Relaxed structures from a DFT study of these cases:
- bis(ethylcyclopentadienyl)ruthenium adsorbed on a full inhibitor layer of acetic acid (bound by AcOH → C2H3O2* + ½ H2; 5.6 per nm²) on bare TiN(100)
- the reaction Ru(EtCp)2 → C14H17Ru* + H* (by C-H scission, on the surface's metal atoms; Ru(EtCp)2 = bis(ethylcyclopentadienyl)ruthenium) at a full inhibitor layer of acetic acid (bound by AcOH → C2H3O2* + ½ H2; 5.6 per nm²) on bare TiN(100)
- the reaction [C2H3O2]* + Ru(EtCp)2 → EtCp* + [C2H3O2]Ru(EtCp)* (Ru(EtCp)2 = bis(ethylcyclopentadienyl)ruthenium) at a full inhibitor layer of acetic acid (bound by AcOH → C2H3O2* + ½ H2; 5.6 per nm²) on bare TiN(100)
- bis(ethylcyclopentadienyl)ruthenium adsorbed on a full inhibitor layer of acetic acid (bound by AcOH → C2H3O2* + ½ H2; 5.6 per nm²), less one molecule per cell, on bare TiN(100)
- the reaction Ru(EtCp)2 → C14H17Ru* + H* (by C-H scission, on the surface's metal atoms; Ru(EtCp)2 = bis(ethylcyclopentadienyl)ruthenium) at a full inhibitor layer of acetic acid (bound by AcOH → C2H3O2* + ½ H2; 5.6 per nm²), less one molecule per cell, on bare TiN(100)

They can include metastable forms and reference structures, such as a clean host or a free molecule. Learned potentials proposed many of the starting structures, and made any amorphous part.

A slab (C34H48N80O20RuTi80), relaxed in r2SCAN+rVV10 with the first 80 atoms held:
263
Lattice="13.3585 0 0 0 13.3585 0 0 0 30" pbc="T T F"
N 0 0 6
N 6.679 0 6
Ti 4.676 0.668 6
Ti 11.355 0.668 6
N 2.672 1.336 6
N 9.351 1.336 6
Ti 0.668 2.004 6
Ti 7.347 2.004 6
N 5.343 2.672 6
N 12.023 2.672 6
Ti 3.34 3.34 6
Ti 10.019 3.34 6
N 1.336 4.008 6
N 8.015 4.008 6
Ti 6.011 4.676 6
Ti 12.691 4.676 6
N 4.008 5.343 6
N 10.687 5.343 6
Ti 2.004 6.011 6
Ti 8.683 6.011 6
N 0 6.679 6
N 6.679 6.679 6
Ti 4.676 7.347 6
Ti 11.355 7.347 6
N 2.672 8.015 6
N 9.351 8.015 6
Ti 0.668 8.683 6
Ti 7.347 8.683 6
N 5.343 9.351 6
N 12.023 9.351 6
Ti 3.34 10.019 6
Ti 10.019 10.019 6
N 1.336 10.687 6
N 8.015 10.687 6
Ti 6.011 11.355 6
Ti 12.691 11.355 6
N 4.008 12.023 6
N 10.687 12.023 6
Ti 2.004 12.691 6
Ti 8.683 12.691 6
Ti 0 0 8.112
Ti 6.679 0 8.112
N 4.676 0.668 8.112
N 11.355 0.668 8.112
Ti 2.672 1.336 8.112
Ti 9.351 1.336 8.112
N 0.668 2.004 8.112
N 7.347 2.004 8.112
Ti 5.343 2.672 8.112
Ti 12.023 2.672 8.112
N 3.34 3.34 8.112
N 10.019 3.34 8.112
Ti 1.336 4.008 8.112
Ti 8.015 4.008 8.112
N 6.011 4.676 8.112
N 12.691 4.676 8.112
Ti 4.008 5.343 8.112
Ti 10.687 5.343 8.112
N 2.004 6.011 8.112
N 8.683 6.011 8.112
Ti 0 6.679 8.112
Ti 6.679 6.679 8.112
N 4.676 7.347 8.112
N 11.355 7.347 8.112
Ti 2.672 8.015 8.112
Ti 9.351 8.015 8.112
N 0.668 8.683 8.112
N 7.347 8.683 8.112
Ti 5.343 9.351 8.112
Ti 12.023 9.351 8.112
N 3.34 10.019 8.112
N 10.019 10.019 8.112
Ti 1.336 10.687 8.112
Ti 8.015 10.687 8.112
N 6.011 11.355 8.112
N 12.691 11.355 8.112
Ti 4.008 12.023 8.112
Ti 10.687 12.023 8.112
N 2.004 12.691 8.112
N 8.683 12.691 8.112
Ti 4.677 0.673 10.223
Ti 11.356 0.664 10.229
Ti 0.659 2.009 10.229
Ti 7.356 1.994 10.22
Ti 3.339 3.345 10.225
Ti 10.026 3.342 10.228
N 8.017 4.003 10.249
Ti 6.011 4.675 10.207
N 4.005 5.348 10.249
Ti 1.997 6.01 10.229
Ti 8.685 6.006 10.224
N 6.675 6.679 10.25
Ti 11.365 7.342 10.229
Ti 4.665 7.357 10.22
Ti 0.667 8.687 10.229
Ti 7.345 8.678 10.222
Ti 3.34 10.026 10.231
Ti 10.013 10.008 10.221
Ti 6.011 11.355 10.216
Ti 12.691 11.355 10.218
Ti 2.01 12.702 10.222
Ti 8.681 12.683 10.23
N 0.002 0.001 10.256
N 2.671 1.344 10.256
N 9.355 1.331 10.254
N 5.347 2.672 10.251
N 12.02 2.672 10.269
N 1.333 4.008 10.264
Ti 12.69 4.675 10.253
N 10.69 5.344 10.265
N 0.002 6.679 10.267
N 2.667 8.02 10.256
N 9.352 8.007 10.254
N 5.342 9.353 10.255
N 12.021 9.35 10.255
N 1.339 10.693 10.255
N 8.013 10.683 10.253
N 4.009 12.027 10.253
N 10.684 12.017 10.254
N 6.68 13.356 10.255
N 6.011 4.675 12.237
N 6.011 11.355 12.247
N 12.691 11.355 12.249
N 11.366 0.63 12.291
N 4.67 0.704 12.284
N 0.645 1.992 12.3
N 7.363 1.974 12.287
N 3.373 3.358 12.291
N 10.006 3.359 12.293
Ti 8.016 4.007 12.348
Ti 4.008 5.346 12.349
N 2.018 5.992 12.29
N 8.65 5.994 12.29
N 4.66 7.376 12.286
N 11.378 7.359 12.301
N 7.353 8.647 12.283
N 0.657 8.719 12.298
N 9.99 9.994 12.286
N 2.033 12.717 12.287
Ti 9.347 1.318 12.361
Ti 2.68 1.358 12.367
Ti 5.362 2.682 12.355
Ti 12.005 2.67 12.394
Ti 1.328 3.999 12.383
N 12.689 4.675 12.399
Ti 10.693 5.353 12.385
Ti 0.016 6.684 12.394
Ti 6.662 6.67 12.353
Ti 2.671 8.036 12.367
Ti 9.343 7.997 12.362
Ti 5.341 9.358 12.366
Ti 12.021 9.358 12.363
N 3.343 10.032 12.36
Ti 1.341 10.703 12.364
Ti 8.01 10.672 12.362
Ti 4.011 12.037 12.361
Ti 10.681 12.005 12.363
N 8.678 12.676 12.356
Ti 6.681 13.349 12.366
Ti 0.003 13.351 12.365
O 9.669 1.41 14.363
O 2.608 1.704 14.393
O 11.687 2.398 14.406
O 5.721 2.805 14.399
O 1.599 3.714 14.396
O 7.73 3.812 14.362
O 4.306 5.528 14.367
O 10.416 5.652 14.408
O 6.317 6.533 14.392
O 0.356 6.892 14.401
O 9.415 7.665 14.381
O 2.371 7.888 14.372
O 5.695 9.484 14.386
O 11.821 9.658 14.38
O 7.723 10.455 14.379
O 1.227 11.049 14.383
O 10.809 11.665 14.386
O 4.295 12.256 14.377
O 0.21 13.053 14.389
O 6.325 13.223 14.389
C 10.743 1.746 14.941
C 6.792 3.197 14.946
C 2.251 2.786 14.951
C 5.261 6.117 14.95
C 9.765 6.589 14.952
C 1.356 7.422 14.967
C 6.742 9.905 14.956
C 11.24 10.623 14.956
C 0.813 12.095 14.956
C 5.273 12.809 14.957
H 3.782 3.178 16.313
H 11.751 4.568 16.298
H 8.235 6.158 16.291
H 11.862 0.764 16.425
C 10.921 1.314 16.361
H 7.427 1.857 16.418
C 7.006 2.867 16.395
C 2.704 2.999 16.365
C 5.098 6.381 16.419
C 9.3 6.399 16.365
C 6.846 9.711 16.442
C 11.011 10.498 16.435
C 1.089 12.236 16.426
C 5.157 13.016 16.44
H 4.666 7.382 16.506
C 1.339 7.502 16.463
H 1.914 12.946 16.525
H 4.679 0.63 16.589
H 7.323 8.741 16.605
H 10.071 9.954 16.561
H 10.094 0.676 16.668
H 7.728 3.549 16.841
H 2.208 3.857 16.81
H 0.4 7.954 16.783
H 2.185 8.079 16.827
H 9.819 5.586 16.864
H 4.408 5.669 16.868
H 6.057 6.38 16.934
H 1.361 6.491 16.874
H 9.396 7.327 16.93
H 5.859 9.691 16.901
H 11.808 9.919 16.901
H 7.471 10.484 16.887
H 1.384 11.283 16.86
H 10.909 11.477 16.899
H 4.524 12.249 16.884
H 0.224 12.651 16.945
H 6.138 13.038 16.909
H 2.538 2.103 16.965
H 10.997 2.184 17.017
H 6.07 2.86 16.95
C 12.275 4.654 17.24
H 13.252 2.658 17.441
C 13.082 3.645 17.844
H 11.837 6.746 17.898
C 12.338 5.808 18.077
H 9.501 2.08 18.714
H 8.62 4.62 18.798
C 0.308 4.165 19.042
H 12.373 0.967 19.064
H 10.835 0.121 19.214
Ru 11.488 4.188 19.248
C 13.2 5.514 19.181
C 9.784 2.819 19.447
H 2.293 3.553 19.461
C 9.312 4.166 19.491
C 11.724 0.437 19.764
H 1.068 2.373 19.872
C 1.295 3.443 19.905
H 0.09 6.192 19.983
H 12.238 12.896 20.107
C 10.681 2.613 20.546
C 9.909 4.806 20.617
C 11.36 1.338 20.938
H 9.754 5.829 20.924
C 10.749 3.849 21.265
C 1.336 3.921 21.35
H 1.639 4.967 21.413
H 12.261 1.586 21.507
H 10.707 0.788 21.628
H 0.352 3.83 21.812
H 2.048 3.336 21.934
H 11.334 4.022 22.157

A slab (C34H48N80O20RuTi80), relaxed in r2SCAN+rVV10 with the first 80 atoms held:
263
Lattice="13.3585 0 0 0 13.3585 0 0 0 30" pbc="T T F"
N 0 0 6
N 6.679 0 6
Ti 4.676 0.668 6
Ti 11.355 0.668 6
N 2.672 1.336 6
N 9.351 1.336 6
Ti 0.668 2.004 6
Ti 7.347 2.004 6
N 5.343 2.672 6
N 12.023 2.672 6
Ti 3.34 3.34 6
Ti 10.019 3.34 6
N 1.336 4.008 6
N 8.015 4.008 6
Ti 6.011 4.676 6
Ti 12.691 4.676 6
N 4.008 5.343 6
N 10.687 5.343 6
Ti 2.004 6.011 6
Ti 8.683 6.011 6
N 0 6.679 6
N 6.679 6.679 6
Ti 4.676 7.347 6
Ti 11.355 7.347 6
N 2.672 8.015 6
N 9.351 8.015 6
Ti 0.668 8.683 6
Ti 7.347 8.683 6
N 5.343 9.351 6
N 12.023 9.351 6
Ti 3.34 10.019 6
Ti 10.019 10.019 6
N 1.336 10.687 6
N 8.015 10.687 6
Ti 6.011 11.355 6
Ti 12.691 11.355 6
N 4.008 12.023 6
N 10.687 12.023 6
Ti 2.004 12.691 6
Ti 8.683 12.691 6
Ti 0 0 8.112
Ti 6.679 0 8.112
N 4.676 0.668 8.112
N 11.355 0.668 8.112
Ti 2.672 1.336 8.112
Ti 9.351 1.336 8.112
N 0.668 2.004 8.112
N 7.347 2.004 8.112
Ti 5.343 2.672 8.112
Ti 12.023 2.672 8.112
N 3.34 3.34 8.112
N 10.019 3.34 8.112
Ti 1.336 4.008 8.112
Ti 8.015 4.008 8.112
N 6.011 4.676 8.112
N 12.691 4.676 8.112
Ti 4.008 5.343 8.112
Ti 10.687 5.343 8.112
N 2.004 6.011 8.112
N 8.683 6.011 8.112
Ti 0 6.679 8.112
Ti 6.679 6.679 8.112
N 4.676 7.347 8.112
N 11.355 7.347 8.112
Ti 2.672 8.015 8.112
Ti 9.351 8.015 8.112
N 0.668 8.683 8.112
N 7.347 8.683 8.112
Ti 5.343 9.351 8.112
Ti 12.023 9.351 8.112
N 3.34 10.019 8.112
N 10.019 10.019 8.112
Ti 1.336 10.687 8.112
Ti 8.015 10.687 8.112
N 6.011 11.355 8.112
N 12.691 11.355 8.112
Ti 4.008 12.023 8.112
Ti 10.687 12.023 8.112
N 2.004 12.691 8.112
N 8.683 12.691 8.112
Ti 4.677 0.673 10.223
Ti 11.356 0.663 10.229
Ti 0.659 2.009 10.229
Ti 7.356 1.994 10.219
Ti 3.339 3.345 10.225
Ti 10.026 3.342 10.229
N 8.017 4.003 10.249
Ti 6.011 4.676 10.207
N 4.006 5.348 10.249
Ti 1.997 6.01 10.229
Ti 8.684 6.006 10.224
Ti 11.365 7.342 10.229
Ti 4.665 7.357 10.22
Ti 0.667 8.687 10.23
Ti 7.345 8.678 10.222
Ti 3.34 10.025 10.232
Ti 10.013 10.008 10.22
Ti 6.011 11.355 10.216
Ti 12.691 11.355 10.218
Ti 2.01 12.701 10.222
Ti 8.681 12.683 10.23
N 0.002 0.001 10.256
N 2.67 1.345 10.256
N 9.356 1.331 10.254
N 5.348 2.672 10.251
N 12.02 2.672 10.269
N 1.333 4.007 10.264
Ti 12.69 4.675 10.253
N 10.69 5.344 10.265
N 0.002 6.679 10.268
N 6.675 6.679 10.25
N 2.667 8.02 10.256
N 9.352 8.007 10.254
N 5.342 9.353 10.255
N 12.021 9.35 10.255
N 1.339 10.693 10.255
N 8.013 10.682 10.254
N 4.009 12.027 10.254
N 10.684 12.017 10.255
N 6.68 13.356 10.255
N 6.011 4.676 12.237
N 6.011 11.355 12.247
N 12.691 11.355 12.249
N 11.366 0.63 12.291
N 4.67 0.704 12.284
N 0.645 1.992 12.3
N 7.363 1.974 12.286
N 3.373 3.358 12.29
N 10.006 3.359 12.293
Ti 8.015 4.006 12.349
Ti 4.01 5.347 12.35
N 2.018 5.992 12.29
N 8.651 5.994 12.29
N 4.66 7.376 12.286
N 11.378 7.359 12.301
N 7.352 8.647 12.282
N 0.657 8.719 12.298
N 9.99 9.995 12.285
N 2.033 12.717 12.286
Ti 9.347 1.319 12.36
Ti 2.679 1.357 12.367
Ti 5.361 2.682 12.356
Ti 12.006 2.67 12.394
Ti 1.33 4 12.383
N 12.689 4.675 12.397
Ti 10.691 5.353 12.385
Ti 0.014 6.684 12.395
Ti 6.663 6.67 12.354
Ti 2.67 8.035 12.368
Ti 9.344 7.997 12.362
Ti 5.341 9.358 12.366
Ti 12.021 9.358 12.364
N 3.343 10.032 12.359
Ti 1.341 10.703 12.365
Ti 8.01 10.672 12.362
Ti 4.012 12.037 12.362
Ti 10.681 12.005 12.363
N 8.678 12.676 12.354
Ti 6.681 13.349 12.366
Ti 0.003 13.351 12.365
O 9.668 1.41 14.361
O 2.608 1.703 14.393
O 11.687 2.397 14.406
O 5.719 2.806 14.399
O 1.599 3.713 14.397
O 7.729 3.812 14.362
O 4.308 5.528 14.367
O 10.419 5.654 14.409
O 6.319 6.532 14.392
O 0.355 6.889 14.401
O 9.417 7.667 14.379
O 2.369 7.886 14.373
O 5.696 9.483 14.388
O 11.82 9.658 14.382
O 7.723 10.455 14.379
O 1.226 11.049 14.383
O 10.81 11.666 14.385
O 4.297 12.257 14.379
O 0.211 13.054 14.39
O 6.327 13.224 14.389
C 10.741 1.746 14.94
C 6.789 3.201 14.947
C 2.248 2.783 14.952
C 5.265 6.112 14.951
C 9.778 6.597 14.954
C 1.354 7.419 14.968
C 6.742 9.905 14.957
C 11.24 10.624 14.956
C 0.814 12.096 14.957
C 5.276 12.81 14.957
H 3.775 3.157 16.327
H 11.766 4.577 16.328
H 8.262 6.266 16.345
H 11.854 0.763 16.428
C 10.915 1.314 16.361
H 7.453 1.887 16.43
C 7 2.882 16.399
C 2.694 2.991 16.37
C 5.109 6.364 16.423
C 9.343 6.43 16.38
C 6.847 9.717 16.444
C 11.007 10.503 16.435
C 1.098 12.236 16.425
C 5.161 13.016 16.441
H 4.708 7.377 16.524
C 1.335 7.498 16.464
H 1.982 12.875 16.512
H 4.648 0.612 16.591
H 7.368 8.769 16.611
H 10.03 10.028 16.56
H 10.086 0.678 16.665
H 7.696 3.588 16.848
H 2.204 3.853 16.813
H 0.417 7.998 16.777
H 2.204 8.035 16.833
H 6.059 2.848 16.946
H 9.823 5.582 16.861
H 4.399 5.667 16.864
H 6.068 6.328 16.937
H 1.302 6.489 16.876
H 9.523 7.346 16.944
H 5.861 9.655 16.899
H 11.762 9.87 16.897
H 7.437 10.516 16.889
H 1.318 11.269 16.872
H 10.972 11.485 16.904
H 4.558 12.228 16.889
H 0.273 12.73 16.938
H 6.143 13.074 16.905
H 2.513 2.095 16.966
H 10.991 2.184 17.016
C 12.287 4.642 17.274
H 13.241 2.631 17.446
C 13.08 3.614 17.863
H 11.874 6.73 17.963
C 12.362 5.782 18.129
H 9.482 2.076 18.7
H 8.631 4.626 18.805
H 12.353 0.931 19.07
C 0.309 4.107 19.072
H 10.804 0.1 19.18
C 13.217 5.461 19.23
Ru 11.489 4.155 19.27
C 9.771 2.804 19.442
H 2.293 3.498 19.494
C 9.314 4.156 19.497
C 11.687 0.397 19.75
H 1.075 2.292 19.845
C 1.291 3.363 19.921
H 0.113 6.122 20.045
H 12.185 12.846 20.088
C 10.656 2.576 20.545
C 9.91 4.777 20.635
C 11.313 1.286 20.93
H 9.763 5.797 20.954
C 10.734 3.803 21.279
C 1.31 3.786 21.384
H 12.206 1.514 21.52
H 1.595 4.835 21.489
H 10.64 0.735 21.599
H 0.322 3.664 21.83
H 2.025 3.191 21.953
H 11.313 3.959 22.176

A slab (C32H45N80O18RuTi80), relaxed in r2SCAN+rVV10 with the first 80 atoms held:
256
Lattice="13.3585 0 0 0 13.3585 0 0 0 27.5" pbc="T T F"
N 0 0 6
N 6.679 0 6
Ti 4.676 0.668 6
Ti 11.355 0.668 6
N 2.672 1.336 6
N 9.351 1.336 6
Ti 0.668 2.004 6
Ti 7.347 2.004 6
N 5.343 2.672 6
N 12.023 2.672 6
Ti 3.34 3.34 6
Ti 10.019 3.34 6
N 1.336 4.008 6
N 8.015 4.008 6
Ti 6.011 4.676 6
Ti 12.691 4.676 6
N 4.008 5.343 6
N 10.687 5.343 6
Ti 2.004 6.011 6
Ti 8.683 6.011 6
N 0 6.679 6
N 6.679 6.679 6
Ti 4.676 7.347 6
Ti 11.355 7.347 6
N 2.672 8.015 6
N 9.351 8.015 6
Ti 0.668 8.683 6
Ti 7.347 8.683 6
N 5.343 9.351 6
N 12.023 9.351 6
Ti 3.34 10.019 6
Ti 10.019 10.019 6
N 1.336 10.687 6
N 8.015 10.687 6
Ti 6.011 11.355 6
Ti 12.691 11.355 6
N 4.008 12.023 6
N 10.687 12.023 6
Ti 2.004 12.691 6
Ti 8.683 12.691 6
Ti 0 0 8.112
Ti 6.679 0 8.112
N 4.676 0.668 8.112
N 11.355 0.668 8.112
Ti 2.672 1.336 8.112
Ti 9.351 1.336 8.112
N 0.668 2.004 8.112
N 7.347 2.004 8.112
Ti 5.343 2.672 8.112
Ti 12.023 2.672 8.112
N 3.34 3.34 8.112
N 10.019 3.34 8.112
Ti 1.336 4.008 8.112
Ti 8.015 4.008 8.112
N 6.011 4.676 8.112
N 12.691 4.676 8.112
Ti 4.008 5.343 8.112
Ti 10.687 5.343 8.112
N 2.004 6.011 8.112
N 8.683 6.011 8.112
Ti 0 6.679 8.112
Ti 6.679 6.679 8.112
N 4.676 7.347 8.112
N 11.355 7.347 8.112
Ti 2.672 8.015 8.112
Ti 9.351 8.015 8.112
N 0.668 8.683 8.112
N 7.347 8.683 8.112
Ti 5.343 9.351 8.112
Ti 12.023 9.351 8.112
N 3.34 10.019 8.112
N 10.019 10.019 8.112
Ti 1.336 10.687 8.112
Ti 8.015 10.687 8.112
N 6.011 11.355 8.112
N 12.691 11.355 8.112
Ti 4.008 12.023 8.112
Ti 10.687 12.023 8.112
N 2.004 12.691 8.112
N 8.683 12.691 8.112
Ti 4.675 0.671 10.222
Ti 11.366 0.651 10.24
N 9.356 1.331 10.247
Ti 0.67 2.005 10.23
Ti 7.344 2 10.22
N 5.345 2.672 10.245
Ti 3.343 3.348 10.218
Ti 10.018 3.356 10.246
Ti 6.019 4.676 10.212
Ti 12.69 4.681 10.25
Ti 1.999 6.012 10.224
Ti 8.68 6 10.228
Ti 11.357 7.336 10.225
Ti 4.665 7.357 10.223
N 9.349 8.008 10.25
Ti 0.67 8.686 10.223
Ti 7.344 8.68 10.222
N 12.021 9.348 10.247
Ti 3.343 10.024 10.234
Ti 10.015 10.016 10.217
Ti 6.011 11.356 10.215
Ti 12.692 11.356 10.217
Ti 2.006 12.7 10.223
Ti 8.679 12.673 10.236
N 0.004 0 10.254
N 6.681 -0.001 10.254
N 2.673 1.344 10.256
N 12.021 2.671 10.259
N 1.334 4.008 10.257
N 8.016 4.001 10.26
N 4.008 5.349 10.251
N 10.686 5.343 10.268
N 0.001 6.68 10.258
N 6.675 6.68 10.253
N 2.668 8.02 10.259
N 5.342 9.353 10.256
N 1.341 10.691 10.253
N 8.013 10.681 10.251
N 4.008 12.026 10.253
N 10.685 12.017 10.257
Ti 9.361 1.317 12.243
N 6.009 4.677 12.242
N 12.693 11.349 12.247
N 6.011 11.357 12.244
N 4.669 0.704 12.285
N 0.653 1.992 12.304
N 7.364 1.973 12.3
Ti 5.356 2.672 12.347
Ti 12.015 2.67 12.288
N 3.37 3.361 12.281
N 2.016 5.994 12.286
N 8.649 5.994 12.302
N 4.657 7.38 12.284
N 11.375 7.363 12.285
N 0.657 8.713 12.291
N 7.352 8.651 12.285
Ti 12.025 9.347 12.344
N 9.991 9.994 12.278
N 2.038 12.713 12.283
N 11.356 0.652 12.365
Ti 2.674 1.367 12.365
N 10.014 3.329 12.386
Ti 1.341 4.009 12.366
Ti 8.011 3.986 12.376
N 12.69 4.674 12.38
Ti 4.014 5.347 12.35
Ti 10.674 5.356 12.389
Ti 0.006 6.676 12.373
Ti 6.672 6.667 12.358
Ti 2.659 8.03 12.374
Ti 9.336 8.012 12.352
Ti 5.343 9.361 12.368
N 3.343 10.029 12.363
Ti 1.345 10.694 12.361
Ti 8.013 10.681 12.361
Ti 4.01 12.041 12.361
Ti 10.685 12 12.369
N 8.684 12.684 12.378
Ti 0.003 13.344 12.359
Ti 6.68 13.351 12.363
O 2.606 1.745 14.418
O 5.607 2.855 14.371
O 1.595 3.754 14.374
O 7.617 3.864 14.412
O 4.289 5.588 14.379
O 10.497 5.792 14.389
O 6.296 6.597 14.389
O 0.309 6.847 14.382
O 9.446 7.774 14.383
O 2.314 7.866 14.399
O 5.703 9.512 14.394
O 11.87 9.595 14.369
O 7.73 10.483 14.371
O 1.254 11.003 14.388
O 10.836 11.587 14.388
O 4.285 12.273 14.379
O 0.258 13.01 14.361
O 6.313 13.241 14.387
H 13.286 1.871 14.896
C 5.199 6.273 14.931
C 0.853 12.061 14.948
C 5.244 12.867 14.95
C 2.206 2.813 14.964
C 6.564 3.435 14.963
C 9.983 6.788 14.965
C 1.303 7.366 14.969
C 6.752 9.936 14.957
C 11.324 10.568 14.958
C 12.287 2.114 15.212
H 12.276 4.353 15.337
H 11.359 0.088 15.38
C 11.269 1.153 15.506
H 8.088 1.284 15.492
C 11.756 3.418 15.474
C 10.099 1.851 15.935
C 10.409 3.249 15.915
H 9.176 12.498 15.944
H 9.714 4.042 16.133
H 4.546 7.798 16.187
C 8.794 1.237 16.332
C 4.935 6.784 16.316
H 4.418 0.707 16.446
C 2.437 3.02 16.43
C 6.395 3.632 16.444
C 6.876 9.758 16.443
C 1.125 12.238 16.412
C 5.069 13.189 16.405
H 3.051 3.915 16.547
C 9.977 6.785 16.469
C 1.267 7.356 16.47
C 11.235 10.515 16.457
H 2.093 12.743 16.486
H 5.466 4.173 16.62
H 7.402 8.812 16.607
H 10.194 10.315 16.725
H 4.179 6.186 16.821
H 1.455 6.332 16.805
H 9.046 6.315 16.802
H 0.269 7.633 16.81
C 8.918 13.147 16.782
H 6.018 0.072 16.875
H 2.927 2.166 16.892
H 6.291 2.659 16.926
H 1.472 3.205 16.905
H 7.234 4.173 16.875
H 10.81 6.198 16.852
H 5.853 6.837 16.899
H 10.001 7.802 16.855
H 2.019 8.021 16.887
H 5.9 9.699 16.918
H 11.873 9.728 16.853
H 7.476 10.559 16.87
H 1.198 11.277 16.917
H 11.497 11.483 16.884
H 4.57 12.37 16.922
H 0.37 12.883 16.863
H 8.365 1.845 17.133
H 7.977 12.789 17.201
Ru 11.733 2.254 17.332
H 9.691 13.052 17.55
H 9.077 3.96 18.399
H 0.956 1.421 18.472
C 13.329 1.762 18.749
H 0.197 3.994 18.841
C 12.928 3.12 18.941
C 12.198 0.932 19.006
H 12.179 13.211 18.961
H 11.16 5.21 19.125
C 11.546 3.14 19.318
C 11.101 1.778 19.355
C 9.264 4.232 19.44
H 10.105 1.445 19.607
C 10.761 4.36 19.687
H 8.749 5.17 19.655
H 8.82 3.459 20.071
H 10.935 4.586 20.746
